Crystal record: Zr4Nb4BiSb3 (Amm2)

This crystal was built from ZrNbSb (I4/mmm; itself a constructed crystal) by replacing 25% of the Sb by Bi in an ordered pattern.

Method
Structure relaxed by r2SCAN in a DFT program. Relaxed separately: PBEsol and the machine-learned potential PET-OMat-S.

Computing times, on virtual CPUs of a shared AMD EPYC server
Method | k-points | One run
r2SCAN | 5×6×6 | 2.4 min on 1 CPU
PBEsol | 5×6×6 | 76 s on 1 CPU
PET-OMat-S | n/a | under 1 s on 1 CPU
One run is the wall time to compute the 12-atom cell from scratch, at fixed geometry with those k-points, plus any analysis of its bands, orbitals and charges, which differs between methods.

The density of states is a broadened average over interpolated bands, and can be 20% or more from the value at the Fermi level itself.

Properties
Formation energy (eV/atom): r2SCAN gives −0.539, PBEsol gives −0.494, PET-OMat-S gives −0.425
Volume per atom (Å³): r2SCAN gives 21.50, PBEsol gives 20.87, PET-OMat-S gives 21.71
Bulk modulus (GPa): r2SCAN gives 129
Density of states within 0.4 eV of E_F (states/eV per atom): r2SCAN gives 0.51, PBEsol gives 0.56
Shear modulus (GPa): r2SCAN gives 40
Debye temperature from elasticity (K): r2SCAN gives 262

It has no band gap in r2SCAN, and the states at the Fermi level are mainly Zr d and Nb d.

Stability
At 0 K, PBEsol finds a vibration that is very soft or unstable. Its r2SCAN energy of mixing from ZrNbSb and ZrNbBi in the I4/mmm structure is +5 meV/atom.

Structure
The crystal is orthorhombic (Amm2). Its primitive cell in POSCAR format:
Zr4Nb4BiSb3
1.0
-4.1435 4.1435 0
-4.1495 -4.1495 0
2.0748 2.0748 7.5035
Zr Nb Bi Sb
4 4 1 3
Direct
0 0.161 0.3219
0.5 0.6653 0.3307
0.5 0.3357 0.6715
0 0.835 0.67
0.7489 0.2503 0.002
0.2511 0.7517 0.002
0.2511 0.2503 0.002
0.7489 0.7517 0.002
0 0.3591 0.7182
0.5 0.862 0.724
0.5 0.1393 0.2787
0 0.6385 0.2769